Relaxed surfaces of CrRe2P12B6MgLi2 (Cm)

Miller indices refer to the conventional cell with roughly a = 5.6 Å, b = 9.7 Å, c = 11.9 Å, beta = 99.0°. A slab's termination, or an adsorbate's site, needn't be the most stable one. Unless it was free, the lattice is the bulk crystal's, which may come from another functional.

A (001) slab (12 B, 2 Cr, 4 Li, 2 Mg, 24 P and 4 Re atoms), relaxed in r2SCAN with the first 18 atoms held:
48
Lattice="5.5351 0 0 -0.0001 9.5872 0 0 0 26.7859" pbc="T T F"
P 1.782 0 11.876
P 4.644 1.544 11.91
P 1.876 3.25 11.876
P 4.55 4.794 11.876
P 1.876 6.338 11.91
P 4.644 8.044 11.876
Re 2.753 1.599 13.347
Re 0.007 3.209 13.347
Cr 2.775 4.781 13.347
Re 5.52 6.392 13.347
Re 2.774 8.002 13.347
Cr 0.007 9.575 13.347
P 1.783 0.003 14.817
P 4.644 1.543 14.802
P 1.873 3.251 14.817
P 4.551 4.796 14.817
P 1.877 6.336 14.802
P 4.641 8.044 14.817
Mg 4.561 1.612 7.576
Li 4.623 4.823 7.647
Li 4.595 7.952 7.646
P 2.756 4.805 9.17
P 2.756 7.977 9.206
P 2.755 1.598 9.282
P 0.002 3.198 9.312
P 0.016 6.392 9.252
P 0.002 9.586 9.276
B 1.867 3.217 9.889
B 4.58 4.805 9.935
B 1.861 6.384 9.914
B 4.591 7.985 9.936
B 1.856 9.572 9.889
B 4.602 1.591 9.99
B 1.864 6.374 16.746
B 1.853 0.013 16.755
B 4.591 1.605 16.804
B 1.852 3.204 16.766
B 4.579 4.781 16.816
B 4.619 7.996 16.797
P 0.003 0.011 17.426
P 0.007 6.383 17.389
P 2.77 7.989 17.392
P 2.758 1.603 17.483
P 0 3.193 17.452
P 2.753 4.793 17.52
Li 0.931 1.644 19.099
Li 0.882 4.759 19.096
Mg 0.98 7.976 19.105

A (001) slab (6 B, 1 Cr, 2 Li, 1 Mg, 12 P and 2 Re atoms), relaxed in r2SCAN with the first 6 atoms held:
24
Lattice="5.5351 0 0 -2.7675 4.7936 0 0 0 24.7378" pbc="T T F"
P 1.782 0 11.876
P -0.891 1.544 11.876
P 1.876 3.25 11.91
Cr 0.007 0.012 13.347
Re 2.774 1.585 13.347
Re -0.015 3.195 13.347
Mg 1.839 3.184 7.132
Li 1.855 0.003 7.435
Li -0.925 1.608 7.435
P 2.765 4.788 9.224
P 2.765 1.606 9.259
P 0.008 3.197 9.259
B 1.839 0.001 9.922
B -0.918 1.593 9.922
B 1.85 3.204 9.95
P 1.781 0 14.818
P -0.891 1.542 14.818
P 1.875 3.248 14.802
B 1.83 0 16.829
B -0.915 1.585 16.829
B 1.852 3.208 16.82
P 2.767 1.599 17.346
P 0.001 3.196 17.346
P 2.767 4.792 17.451
